Relaxed structures from a DFT study of Sc substituting for Al at the Σ11 (113)[1-10] symmetric tilt grain boundary in L12 Al3Sc

They can include metastable forms and reference structures, such as a clean host or a free molecule. Learned potentials proposed many of the starting structures, and made any amorphous part.

A periodic cell (Al131Sc45), relaxed in r2SCAN with the first 24 atoms held:
176
Lattice="11.5587 0 0 -2.8897 9.5839 0 0 0 27.6791" pbc="T T T"
Al 4.335 4.705 0
Al 10.114 4.705 0
Sc 1.445 4.833 0
Sc 7.224 4.833 0
Al 0.033 9.565 0
Al 2.856 9.565 0
Al 5.812 9.565 0
Al 8.636 9.565 0
Al -0.01 2.573 1.354
Al 2.9 2.573 1.354
Al 5.769 2.573 1.354
Al 8.679 2.573 1.354
Al 1.445 7.404 1.386
Al 7.224 7.404 1.386
Sc -1.445 7.397 1.471
Sc 4.335 7.397 1.471
Sc -1.445 7.397 26.208
Sc 4.335 7.397 26.208
Al -0.01 2.573 26.325
Al 2.9 2.573 26.325
Al 5.769 2.573 26.325
Al 8.679 2.573 26.325
Al 1.445 7.404 26.293
Al 7.224 7.404 26.293
Al 0.008 5.189 2.549
Al 2.883 5.189 2.549
Al 5.787 5.189 2.55
Al 8.662 5.19 2.549
Sc 4.335 0.412 2.611
Sc 10.113 0.412 2.612
Al 1.445 0.466 2.554
Al 7.224 0.466 2.553
Sc 1.446 3.049 3.83
Sc 7.225 3.048 3.828
Al 10.115 3.049 3.804
Al 4.335 3.05 3.804
Al 0.002 7.846 3.847
Al 2.888 7.846 3.847
Al 5.782 7.845 3.846
Al 8.667 7.845 3.847
Sc -1.444 5.661 5.032
Al 1.446 5.667 5.042
Sc 4.335 5.662 5.031
Al 7.224 5.666 5.041
Al 0.005 0.876 5.06
Al 2.887 0.877 5.06
Al 5.783 0.877 5.06
Al 8.666 0.876 5.061
Al 0 3.494 6.293
Al 2.891 3.497 6.298
Al 5.777 3.493 6.293
Al 8.671 3.492 6.294
Al -1.442 8.274 6.301
Sc 1.446 8.283 6.293
Al 4.334 8.275 6.303
Sc 7.222 8.281 6.295
Sc 1.446 1.311 7.523
Al 4.334 1.319 7.514
Sc 7.224 1.308 7.523
Al 10.115 1.316 7.512
Al 0.002 6.096 7.522
Al 2.889 6.099 7.526
Al 5.776 6.094 7.519
Al 8.671 6.092 7.519
Al 0.01 8.716 8.744
Al 1.445 3.929 8.777
Sc 4.334 3.934 8.79
Al 7.223 3.923 8.774
Sc 10.117 3.921 8.784
Al 2.883 8.717 8.759
Al 5.779 8.712 8.755
Al 8.659 8.711 8.751
Al 8.669 1.734 9.97
Al 0.011 1.753 9.972
Al 2.89 1.761 9.979
Al 5.78 1.75 9.976
Al -1.447 6.523 9.997
Al 4.329 6.545 10.014
Sc 7.215 6.531 9.969
Sc 1.44 6.552 10.004
Al 7.235 9.129 11.243
Sc -1.419 9.165 11.165
Sc 4.328 9.179 11.206
Al 0.007 4.401 11.274
Al 2.871 4.407 11.279
Al 5.784 4.409 11.272
Al 8.658 4.397 11.266
Al 1.457 9.14 11.274
Al 1.446 2.173 12.449
Sc 4.351 2.22 12.361
Al 7.209 2.187 12.44
Sc 10.094 2.205 12.355
Al 8.71 6.936 12.434
Al -0.026 7.034 12.485
Al 2.9 7.029 12.484
Al 5.78 7.032 12.478
Al 5.815 0.029 13.839
Al 2.908 0.077 13.838
Al 8.598 0.082 13.838
Sc 7.214 4.743 13.838
Sc 1.436 4.792 13.839
Al -1.446 4.859 13.837
Al 4.331 4.907 13.837
Sc 8.679 9.467 13.839
Al 1.437 2.174 15.228
Al 7.201 2.186 15.235
Al 8.709 6.938 15.243
Al -0.029 7.035 15.191
Al 2.9 7.029 15.194
Al 5.779 7.033 15.198
Sc 4.342 2.221 15.316
Sc 10.086 2.207 15.322
Al 0.005 4.4 16.402
Al 2.867 4.408 16.399
Al 5.782 4.409 16.404
Al 8.654 4.399 16.411
Al 1.454 9.141 16.401
Al 7.232 9.129 16.433
Sc -1.421 9.166 16.513
Sc 4.324 9.181 16.471
Al 8.665 1.734 17.708
Al 0.007 1.754 17.705
Al 2.886 1.761 17.699
Al 5.776 1.751 17.7
Al -1.449 6.525 17.68
Al 4.326 6.546 17.664
Sc 7.213 6.531 17.708
Sc 1.438 6.552 17.673
Al 1.443 3.93 18.901
Sc 4.331 3.935 18.888
Al 7.22 3.924 18.904
Sc 10.114 3.922 18.894
Al 0.007 8.717 18.933
Al 2.88 8.718 18.918
Al 5.775 8.712 18.922
Al 8.655 8.712 18.927
Sc 1.443 1.312 20.154
Al 4.332 1.32 20.165
Sc 7.222 1.31 20.155
Al 10.113 1.317 20.166
Al -0.001 6.096 20.155
Al 2.887 6.099 20.152
Al 5.773 6.095 20.158
Al 8.668 6.093 20.158
Al -0.002 3.495 21.385
Al 2.888 3.497 21.381
Al 5.775 3.494 21.385
Al 8.669 3.493 21.384
Al -1.445 8.275 21.376
Sc 1.444 8.283 21.385
Al 4.331 8.275 21.375
Sc 7.22 8.281 21.383
Al 0.003 0.876 22.618
Al 2.886 0.878 22.619
Al 5.782 0.877 22.619
Al 8.666 0.877 22.618
Sc -1.446 5.662 22.646
Al 1.444 5.667 22.637
Sc 4.332 5.662 22.647
Al 7.222 5.666 22.637
Sc 1.444 3.049 23.848
Al 0.001 7.847 23.831
Al 2.886 7.846 23.832
Al 5.78 7.846 23.831
Al 8.666 7.845 23.832
Al 4.334 3.049 23.874
Sc 7.223 3.048 23.851
Al 10.114 3.049 23.874
Sc 4.335 0.412 25.067
Sc 10.114 0.412 25.067
Al 1.445 0.467 25.126
Al 7.224 0.467 25.127
Al 0.007 5.188 25.129
Al 2.881 5.19 25.13
Al 5.786 5.189 25.129
Al 8.66 5.19 25.129

A periodic cell (Al131Sc45), relaxed in r2SCAN with the first 24 atoms held:
176
Lattice="11.5587 0 0 -2.8897 9.5839 0 0 0 27.6791" pbc="T T T"
Al 4.335 4.705 0
Al 10.114 4.705 0
Sc 1.445 4.833 0
Sc 7.224 4.833 0
Al 0.033 9.565 0
Al 2.856 9.565 0
Al 5.812 9.565 0
Al 8.636 9.565 0
Al -0.01 2.573 1.354
Al 2.9 2.573 1.354
Al 5.769 2.573 1.354
Al 8.679 2.573 1.354
Al 1.445 7.404 1.386
Al 7.224 7.404 1.386
Sc -1.445 7.397 1.471
Sc 4.335 7.397 1.471
Sc -1.445 7.397 26.208
Sc 4.335 7.397 26.208
Al -0.01 2.573 26.325
Al 2.9 2.573 26.325
Al 5.769 2.573 26.325
Al 8.679 2.573 26.325
Al 1.445 7.404 26.293
Al 7.224 7.404 26.293
Al 0.016 5.194 2.549
Al 8.669 5.193 2.55
Sc 4.341 0.416 2.612
Sc 10.121 0.416 2.613
Al 1.452 0.469 2.555
Al 7.231 0.469 2.554
Al 2.89 5.194 2.551
Al 5.794 5.194 2.551
Sc 1.457 3.057 3.831
Al 4.346 3.058 3.805
Sc 7.235 3.055 3.828
Al 10.126 3.057 3.804
Al 0.014 7.853 3.846
Al 2.897 7.853 3.848
Al 5.793 7.852 3.846
Al 8.677 7.853 3.848
Sc -1.425 5.673 5.031
Al 1.462 5.68 5.043
Sc 4.351 5.674 5.036
Al 7.241 5.676 5.042
Al 0.02 0.887 5.06
Al 2.904 0.888 5.062
Al 5.797 0.889 5.059
Al 8.682 0.887 5.062
Al 0.019 3.508 6.295
Al 2.913 3.509 6.297
Al 5.797 3.508 6.294
Al 8.691 3.508 6.292
Al -1.421 8.29 6.301
Sc 1.468 8.298 6.298
Al 4.356 8.293 6.299
Sc 7.247 8.295 6.295
Sc 1.471 1.331 7.525
Al 4.359 1.339 7.514
Sc 7.247 1.327 7.521
Al 10.141 1.337 7.514
Al 0.025 6.113 7.52
Al 2.921 6.12 7.529
Al 5.801 6.115 7.524
Al 8.701 6.112 7.515
Al 5.816 8.731 8.748
Al 1.476 3.945 8.785
Al 7.255 3.942 8.773
Sc 4.36 3.954 8.785
Sc 10.146 3.955 8.785
Al 0.033 8.743 8.761
Al 2.917 8.741 8.758
Al 8.699 8.739 8.756
Al 0.032 1.767 9.972
Al 2.916 1.77 9.982
Al 5.801 1.784 9.969
Al 8.706 1.788 9.959
Al -1.411 6.561 10.017
Sc 1.469 6.571 9.974
Sc 7.277 6.555 9.97
Al 4.364 6.579 10.056
Sc -1.422 9.201 11.206
Al 7.281 9.153 11.238
Sc 4.393 9.258 11.176
Al 0.042 4.425 11.285
Al 2.904 4.444 11.301
Al 5.807 4.429 11.272
Al 8.692 4.415 11.273
Al 1.48 9.158 11.257
Al 1.479 2.19 12.438
Sc 4.36 2.233 12.367
Al 7.258 2.237 12.431
Sc 10.147 2.202 12.359
Al 5.908 7.055 12.422
Al 0.02 7.017 12.47
Al 8.725 7.023 12.473
Sc 3.032 7.121 12.697
Al 0.028 0.01 13.823
Al 2.862 0.009 13.831
Al 8.598 0.017 13.795
Al 5.773 0.174 13.85
Sc 7.222 4.766 13.842
Al -1.453 4.886 13.836
Sc 1.424 4.692 13.893
Al 4.307 4.793 13.91
Al 5.682 6.978 15.134
Al 1.392 2.144 15.233
Al 7.176 2.187 15.223
Al 0.001 6.995 15.18
Al 8.655 7.003 15.182
Sc 4.278 2.173 15.339
Sc 10.07 2.177 15.305
Al 2.829 6.878 15.393
Al -0.029 4.379 16.409
Al 5.74 4.38 16.395
Al 8.627 4.389 16.393
Al 1.402 9.1 16.423
Sc 4.283 9.148 16.423
Al 7.175 9.096 16.37
Al 2.829 4.33 16.477
Sc -1.476 9.149 16.451
Al -0.036 1.718 17.695
Al 2.852 1.712 17.719
Al 5.751 1.721 17.704
Al 8.629 1.719 17.686
Al -1.486 6.524 17.656
Sc 1.394 6.513 17.742
Al 4.297 6.513 17.695
Sc 7.181 6.525 17.657
Al 1.415 3.893 18.92
Sc 4.313 3.898 18.917
Al 7.197 3.907 18.893
Sc 10.084 3.911 18.882
Al -0.035 8.699 18.923
Al 2.858 8.702 18.923
Al 5.748 8.699 18.897
Al 8.628 8.697 18.904
Al 8.643 6.083 20.143
Sc 1.413 1.29 20.159
Al 4.309 1.296 20.17
Sc 7.2 1.296 20.152
Al 10.086 1.3 20.152
Al -0.034 6.076 20.168
Al 2.87 6.078 20.168
Al 5.761 6.079 20.152
Al -0.027 3.478 21.386
Al 2.869 3.476 21.392
Al 5.759 3.477 21.387
Al 8.648 3.483 21.377
Al -1.471 8.259 21.373
Sc 1.422 8.265 21.385
Al 4.314 8.262 21.369
Sc 7.201 8.269 21.373
Al -0.015 0.863 22.617
Al 2.87 0.864 22.62
Al 5.768 0.865 22.619
Al 8.65 0.866 22.613
Sc -1.463 5.651 22.646
Al 1.428 5.654 22.642
Sc 4.32 5.651 22.644
Al 7.209 5.657 22.633
Sc 7.214 3.042 23.848
Al -0.009 7.837 23.832
Al 2.877 7.838 23.831
Al 5.771 7.838 23.828
Al 8.654 7.837 23.83
Sc 1.433 3.039 23.851
Al 4.324 3.041 23.875
Al 10.102 3.042 23.874
Sc 4.327 0.407 25.069
Sc 10.105 0.407 25.065
Al 1.437 0.462 25.126
Al 7.217 0.463 25.125
Al 0.001 5.185 25.129
Al 2.875 5.187 25.13
Al 5.78 5.186 25.127
Al 8.653 5.187 25.129

A periodic cell (Al131Sc45), relaxed in r2SCAN with the first 24 atoms held:
176
Lattice="11.5587 0 0 -2.8897 9.5839 0 0 0 27.6791" pbc="T T T"
Al 4.335 4.705 0
Al 10.114 4.705 0
Sc 1.445 4.833 0
Sc 7.224 4.833 0
Al 0.033 9.565 0
Al 2.856 9.565 0
Al 5.812 9.565 0
Al 8.636 9.565 0
Al -0.01 2.573 1.354
Al 2.9 2.573 1.354
Al 5.769 2.573 1.354
Al 8.679 2.573 1.354
Al 1.445 7.404 1.386
Al 7.224 7.404 1.386
Sc -1.445 7.397 1.471
Sc 4.335 7.397 1.471
Sc -1.445 7.397 26.208
Sc 4.335 7.397 26.208
Al -0.01 2.573 26.325
Al 2.9 2.573 26.325
Al 5.769 2.573 26.325
Al 8.679 2.573 26.325
Al 1.445 7.404 26.293
Al 7.224 7.404 26.293
Al 0.009 5.189 2.549
Al 2.883 5.19 2.549
Al 5.788 5.19 2.55
Al 8.662 5.19 2.549
Sc 4.334 0.411 2.61
Sc 10.114 0.412 2.612
Al 1.445 0.466 2.553
Al 7.224 0.466 2.554
Sc 1.445 3.047 3.829
Al 4.336 3.049 3.802
Sc 7.226 3.048 3.828
Al 10.115 3.05 3.804
Al 0.004 7.845 3.847
Al 2.888 7.846 3.847
Al 5.783 7.845 3.848
Al 8.666 7.845 3.849
Sc -1.444 5.661 5.031
Al 1.446 5.668 5.042
Sc 4.336 5.66 5.032
Al 7.226 5.668 5.043
Al 0.003 0.876 5.062
Al 2.888 0.875 5.061
Al 5.784 0.875 5.059
Al 8.666 0.875 5.061
Al -0.002 3.493 6.294
Al 2.893 3.491 6.289
Al 5.781 3.492 6.29
Al 8.672 3.493 6.295
Al -1.444 8.276 6.303
Sc 1.446 8.281 6.296
Al 4.337 8.276 6.303
Sc 7.225 8.282 6.298
Sc 1.446 1.312 7.525
Al 4.336 1.315 7.512
Sc 7.226 1.311 7.525
Al 10.114 1.315 7.523
Al -0.004 6.1 7.523
Al 2.893 6.099 7.521
Al 5.781 6.098 7.522
Al 8.672 6.1 7.525
Al 1.447 3.925 8.778
Sc 4.336 3.931 8.759
Al 7.225 3.925 8.779
Sc 10.115 3.931 8.784
Al 0.003 8.714 8.759
Al 2.89 8.713 8.758
Al 5.786 8.718 8.763
Al 8.666 8.718 8.764
Al 5.791 1.749 9.968
Al 8.674 1.746 9.979
Al 0 1.75 9.977
Al 2.88 1.754 9.968
Al -1.445 6.547 10.014
Sc 1.443 6.543 9.982
Al 4.337 6.527 10.031
Sc 7.227 6.547 9.99
Sc -1.445 9.192 11.214
Sc 4.337 9.184 11.216
Al 0.008 4.407 11.262
Al 2.891 4.385 11.281
Al 5.78 4.386 11.284
Al 8.665 4.408 11.263
Al 1.447 9.099 11.265
Al 7.223 9.124 11.292
Sc 4.335 2.11 12.332
Al 1.456 2.197 12.449
Al 7.22 2.194 12.447
Sc 10.119 2.211 12.366
Al -0.021 7.026 12.476
Al 2.889 7.003 12.491
Al 5.785 7.007 12.493
Al 8.686 7.031 12.478
Al 0.025 0.027 13.839
Al 2.846 0 13.837
Al 5.824 0.01 13.839
Al 8.64 0.033 13.837
Sc 1.362 4.782 13.84
Sc 4.335 4.834 13.838
Sc 7.307 4.785 13.838
Al -1.445 4.903 13.837
Al 1.446 2.194 15.226
Al 7.21 2.194 15.228
Al -0.024 7.025 15.201
Al 2.888 7.003 15.186
Al 5.783 7.007 15.183
Al 8.684 7.031 15.198
Sc 4.326 2.11 15.346
Sc 10.11 2.21 15.31
Al 0.005 4.405 16.415
Al 2.886 4.385 16.396
Al 5.777 4.385 16.394
Al 8.661 4.408 16.414
Al 1.444 9.097 16.411
Al 7.22 9.122 16.382
Sc -1.448 9.192 16.463
Sc 4.333 9.184 16.462
Al 4.333 6.528 17.647
Al 5.786 1.749 17.709
Al 8.669 1.745 17.7
Al -0.005 1.75 17.699
Al 2.876 1.752 17.71
Al -1.448 6.547 17.663
Sc 1.44 6.542 17.695
Sc 7.225 6.546 17.687
Al 1.443 3.925 18.901
Sc 4.332 3.93 18.918
Al 7.221 3.925 18.898
Sc 10.112 3.93 18.893
Al -0.002 8.713 18.919
Al 2.886 8.713 18.919
Al 5.782 8.717 18.915
Al 8.662 8.717 18.914
Sc 1.442 1.312 20.153
Al 4.333 1.315 20.166
Sc 7.223 1.311 20.153
Al 10.111 1.315 20.155
Al -0.007 6.099 20.154
Al 2.889 6.098 20.158
Al 5.779 6.098 20.155
Al 8.669 6.099 20.153
Al -0.005 3.493 21.383
Al 2.889 3.492 21.39
Al 5.777 3.491 21.388
Al 8.67 3.493 21.383
Al -1.448 8.275 21.374
Sc 1.443 8.28 21.382
Al 4.333 8.275 21.375
Sc 7.222 8.281 21.38
Al 0.001 0.875 22.616
Al 2.887 0.876 22.619
Al 5.782 0.875 22.62
Al 8.665 0.876 22.617
Sc -1.446 5.661 22.648
Al 1.443 5.668 22.637
Sc 4.333 5.66 22.646
Al 7.223 5.667 22.635
Sc 1.443 3.047 23.85
Al 0.002 7.846 23.831
Al 2.886 7.845 23.832
Al 5.78 7.846 23.83
Al 8.666 7.845 23.83
Al 4.333 3.048 23.877
Sc 7.224 3.048 23.851
Al 10.113 3.049 23.875
Sc 4.334 0.411 25.068
Sc 10.114 0.412 25.066
Al 1.445 0.466 25.127
Al 7.224 0.466 25.126
Al 0.007 5.189 25.129
Al 2.879 5.191 25.13
Al 5.787 5.189 25.129
Al 8.659 5.191 25.13

A periodic cell (Al131Sc45), relaxed in r2SCAN with the first 24 atoms held:
176
Lattice="11.5587 0 0 -2.8897 9.5839 0 0 0 27.6791" pbc="T T T"
Al 4.335 4.705 0
Al 10.114 4.705 0
Sc 1.445 4.833 0
Sc 7.224 4.833 0
Al 0.033 9.565 0
Al 2.856 9.565 0
Al 5.812 9.565 0
Al 8.636 9.565 0
Al -0.01 2.573 1.354
Al 2.9 2.573 1.354
Al 5.769 2.573 1.354
Al 8.679 2.573 1.354
Al 1.445 7.404 1.386
Al 7.224 7.404 1.386
Sc -1.445 7.397 1.471
Sc 4.335 7.397 1.471
Sc -1.445 7.397 26.208
Sc 4.335 7.397 26.208
Al -0.01 2.573 26.325
Al 2.9 2.573 26.325
Al 5.769 2.573 26.325
Al 8.679 2.573 26.325
Al 1.445 7.404 26.293
Al 7.224 7.404 26.293
Sc 4.334 0.414 2.613
Sc 10.114 0.413 2.613
Al 1.445 0.467 2.557
Al 7.224 0.468 2.556
Al 0.008 5.192 2.552
Al 2.883 5.191 2.552
Al 5.788 5.191 2.552
Al 8.662 5.192 2.551
Sc 1.446 3.051 3.831
Al 4.335 3.053 3.807
Sc 7.225 3.053 3.832
Al 10.115 3.053 3.806
Al 0.003 7.849 3.849
Al 2.887 7.848 3.849
Al 5.783 7.85 3.852
Al 8.666 7.851 3.852
Sc -1.444 5.669 5.037
Al 1.445 5.672 5.047
Sc 4.336 5.668 5.038
Al 7.225 5.673 5.048
Al 0.003 0.882 5.066
Al 2.887 0.882 5.064
Al 5.782 0.882 5.063
Al 8.666 0.882 5.066
Al -0.001 3.501 6.298
Al 2.892 3.499 6.298
Al 5.779 3.499 6.298
Al 8.671 3.501 6.3
Al -1.446 8.284 6.313
Sc 1.445 8.287 6.297
Al 4.337 8.282 6.314
Sc 7.224 8.292 6.307
Sc 1.447 1.323 7.526
Al 4.334 1.325 7.516
Sc 7.223 1.318 7.525
Al 10.114 1.326 7.534
Al 0.002 6.107 7.526
Al 2.89 6.104 7.527
Al 5.776 6.109 7.53
Al 8.672 6.112 7.529
Al 1.447 3.93 8.788
Sc 4.335 3.944 8.79
Al 7.223 3.918 8.779
Sc 10.114 3.955 8.787
Al 0.005 8.723 8.756
Al 2.886 8.721 8.757
Al 5.791 8.735 8.799
Al 8.658 8.737 8.8
Al 0.004 1.762 10.003
Al 2.893 1.759 9.975
Al 5.779 1.756 9.974
Al 8.665 1.76 10.003
Sc 1.448 6.547 9.996
Al 4.339 6.541 10.036
Sc 7.221 6.508 9.99
Al -1.449 6.552 10.026
Sc -1.36 9.168 11.223
Sc 4.25 9.166 11.221
Al 0.028 4.415 11.263
Al 2.888 4.394 11.278
Al 5.777 4.389 11.287
Al 8.649 4.41 11.273
Al 1.447 9.121 11.262
Sc 7.222 9.2 11.439
Al 1.448 2.174 12.435
Sc 4.336 2.176 12.37
Al 7.231 2.165 12.442
Sc 10.121 2.332 12.436
Al 0.011 7.001 12.492
Al 2.885 6.989 12.49
Al 5.746 6.982 12.493
Al 8.7 6.99 12.494
Sc 1.44 4.736 13.838
Sc 7.229 4.715 13.848
Al 4.333 4.875 13.832
Al 2.878 0.019 13.852
Al 5.787 0.017 13.855
Al -1.443 4.908 13.859
Al -2.809 9.561 13.891
Al 5.696 9.558 13.892
Al 1.439 2.171 15.218
Al 7.217 2.164 15.224
Al -0.009 7.001 15.196
Al 2.896 7 15.192
Al 5.768 6.98 15.213
Al 8.676 6.983 15.217
Sc 4.328 2.192 15.325
Sc 10.108 2.18 15.332
Al 0.004 4.386 16.404
Al 2.874 4.389 16.399
Al 5.788 4.384 16.399
Al 8.663 4.384 16.407
Al 1.443 9.113 16.4
Al 7.221 9.11 16.412
Sc -1.447 9.167 16.461
Sc 4.333 9.165 16.462
Al 0 1.738 17.703
Al 2.882 1.736 17.699
Al 5.78 1.734 17.699
Al 8.665 1.733 17.705
Al -1.445 6.53 17.659
Sc 1.442 6.531 17.681
Al 4.331 6.527 17.655
Sc 7.223 6.527 17.689
Al 1.441 3.915 18.896
Sc 4.332 3.918 18.881
Al 7.223 3.913 18.898
Sc 10.112 3.921 18.892
Al 0 8.706 18.911
Al 2.885 8.705 18.911
Al 5.781 8.704 18.915
Al 8.663 8.706 18.916
Al -0.003 6.089 20.15
Al 2.889 6.088 20.148
Al 5.776 6.087 20.149
Sc 1.444 1.301 20.152
Al 4.333 1.31 20.156
Sc 7.223 1.3 20.151
Al 10.113 1.309 20.16
Al 8.669 6.089 20.152
Al -0.002 3.487 21.38
Al 2.889 3.488 21.378
Al 5.777 3.487 21.379
Al 8.669 3.486 21.381
Al -1.446 8.267 21.37
Sc 1.444 8.274 21.376
Al 4.333 8.267 21.37
Sc 7.222 8.273 21.378
Al 0.002 0.87 22.615
Al 2.886 0.871 22.614
Al 5.782 0.871 22.614
Al 8.666 0.871 22.615
Sc -1.446 5.656 22.642
Al 1.444 5.661 22.633
Sc 4.333 5.656 22.641
Al 7.223 5.661 22.634
Sc 1.445 3.045 23.846
Sc 7.223 3.045 23.847
Al 0.002 7.841 23.828
Al 2.887 7.841 23.829
Al 5.781 7.841 23.829
Al 8.666 7.84 23.829
Al 4.334 3.047 23.872
Al 10.113 3.046 23.872
Sc 4.335 0.41 25.064
Sc 10.114 0.41 25.065
Al 1.444 0.465 25.124
Al 7.224 0.465 25.124
Al 0.008 5.188 25.126
Al 2.881 5.189 25.127
Al 5.787 5.187 25.127
Al 8.66 5.189 25.127

A periodic cell (Al131Sc45), relaxed in r2SCAN with the first 24 atoms held:
176
Lattice="11.5587 0 0 -2.8897 9.5839 0 0 0 27.6791" pbc="T T T"
Al 4.335 4.705 0
Al 10.114 4.705 0
Sc 1.445 4.833 0
Sc 7.224 4.833 0
Al 0.033 9.565 0
Al 2.856 9.565 0
Al 5.812 9.565 0
Al 8.636 9.565 0
Al -0.01 2.573 1.354
Al 2.9 2.573 1.354
Al 5.769 2.573 1.354
Al 8.679 2.573 1.354
Al 1.445 7.404 1.386
Al 7.224 7.404 1.386
Sc -1.445 7.397 1.471
Sc 4.335 7.397 1.471
Sc -1.445 7.397 26.208
Sc 4.335 7.397 26.208
Al -0.01 2.573 26.325
Al 2.9 2.573 26.325
Al 5.769 2.573 26.325
Al 8.679 2.573 26.325
Al 1.445 7.404 26.293
Al 7.224 7.404 26.293
Sc 4.333 0.409 2.612
Sc 10.114 0.41 2.611
Al 1.445 0.464 2.556
Al 7.224 0.465 2.555
Al 0.008 5.187 2.551
Al 2.883 5.188 2.55
Al 5.787 5.188 2.55
Al 8.661 5.189 2.55
Sc 1.445 3.044 3.833
Al 4.335 3.045 3.806
Sc 7.225 3.046 3.831
Al 10.113 3.046 3.806
Al 0.003 7.841 3.849
Al 2.886 7.84 3.849
Al 5.782 7.841 3.849
Al 8.666 7.842 3.85
Sc -1.445 5.656 5.035
Al 1.445 5.662 5.045
Sc 4.334 5.655 5.035
Al 7.224 5.661 5.045
Al 0.003 0.871 5.064
Al 2.885 0.87 5.066
Al 5.781 0.87 5.061
Al 8.666 0.87 5.061
Al -0.002 3.486 6.301
Al 2.89 3.485 6.301
Al 5.778 3.487 6.297
Al 8.67 3.488 6.296
Al -1.445 8.268 6.308
Sc 1.444 8.275 6.3
Al 4.334 8.265 6.307
Sc 7.223 8.275 6.3
Sc 1.444 1.303 7.533
Al 4.33 1.307 7.524
Sc 7.224 1.299 7.519
Al 10.116 1.308 7.523
Al -0.001 6.086 7.53
Al 2.891 6.088 7.53
Al 5.775 6.089 7.527
Al 8.67 6.088 7.527
Al 1.444 3.911 8.794
Sc 4.33 3.919 8.789
Al 7.221 3.919 8.772
Sc 10.115 3.916 8.787
Al 0.006 8.706 8.763
Al 2.89 8.7 8.758
Al 5.777 8.704 8.757
Al 8.662 8.71 8.762
Al 0.016 1.737 10.02
Al 2.871 1.738 10.02
Al 5.782 1.732 9.959
Al 8.662 1.733 9.961
Al -1.444 6.507 10.017
Sc 1.446 6.534 10
Al 4.331 6.523 10.028
Sc 7.221 6.544 9.993
Sc -1.446 9.097 11.205
Sc 4.335 9.166 11.211
Al 0.016 4.372 11.308
Al 2.876 4.374 11.311
Al 5.788 4.402 11.263
Al 8.65 4.402 11.26
Al 1.441 9.109 11.27
Al 7.226 9.112 11.278
Sc 4.428 2.171 12.348
Sc 10.016 2.184 12.349
Al 7.223 2.186 12.401
Al -0.008 6.988 12.488
Al 2.913 7 12.48
Al 5.765 6.995 12.476
Al 8.665 6.983 12.485
Sc 1.439 2.113 12.696
Al 5.836 0.002 13.843
Sc 7.224 4.738 13.827
Al -1.437 4.865 13.826
Al 4.328 4.87 13.817
Al 0.02 9.537 13.838
Al 8.641 9.526 13.838
Al 5.728 9.575 13.841
Sc 1.449 4.853 13.919
Al 7.225 2.17 15.188
Al -0.013 7.038 15.2
Al 2.901 7.037 15.2
Al 5.777 7.01 15.185
Al 8.672 7.011 15.184
Sc 4.288 2.203 15.29
Sc 10.16 2.197 15.293
Al 1.444 2.302 15.456
Al -0.016 4.443 16.44
Al 2.904 4.447 16.439
Al 5.79 4.393 16.389
Al 8.663 4.392 16.391
Al 1.446 9.143 16.404
Al 7.222 9.124 16.383
Sc -1.448 9.201 16.454
Sc 4.336 9.179 16.463
Al -0.012 1.758 17.726
Al 2.902 1.756 17.727
Al 5.777 1.758 17.675
Al 8.671 1.757 17.675
Sc 7.225 6.547 17.674
Al -1.45 6.561 17.661
Sc 1.445 6.568 17.686
Al 4.34 6.554 17.663
Al 1.444 3.935 18.903
Sc 4.346 3.943 18.899
Al 7.225 3.933 18.887
Sc 10.103 3.945 18.9
Al 0 8.731 18.913
Al 2.886 8.729 18.914
Al 5.785 8.723 18.91
Al 8.665 8.726 18.908
Sc 7.225 1.319 20.141
Al 5.78 6.108 20.15
Al 8.668 6.107 20.15
Sc 1.445 1.318 20.162
Al 4.338 1.327 20.166
Al 10.111 1.327 20.165
Al -0.002 6.108 20.155
Al 2.892 6.109 20.156
Al -0.002 3.502 21.383
Al 2.891 3.503 21.383
Al 5.782 3.502 21.38
Al 8.668 3.502 21.381
Al -1.445 8.281 21.374
Sc 1.444 8.291 21.378
Al 4.335 8.282 21.368
Sc 7.225 8.29 21.375
Al 0.002 0.88 22.619
Al 2.888 0.88 22.619
Al 5.785 0.88 22.615
Al 8.666 0.881 22.614
Sc -1.446 5.666 22.644
Al 1.445 5.674 22.635
Sc 4.336 5.666 22.645
Al 7.224 5.674 22.634
Sc 1.445 3.052 23.848
Sc 7.224 3.053 23.846
Al 0.002 7.849 23.83
Al 2.888 7.849 23.829
Al 5.781 7.85 23.828
Al 8.667 7.849 23.829
Al 4.335 3.052 23.874
Al 10.113 3.052 23.872
Sc 4.335 0.413 25.067
Sc 10.114 0.413 25.066
Al 1.445 0.468 25.126
Al 7.224 0.469 25.124
Al 0.007 5.191 25.128
Al 2.882 5.192 25.129
Al 5.788 5.191 25.128
Al 8.66 5.192 25.128
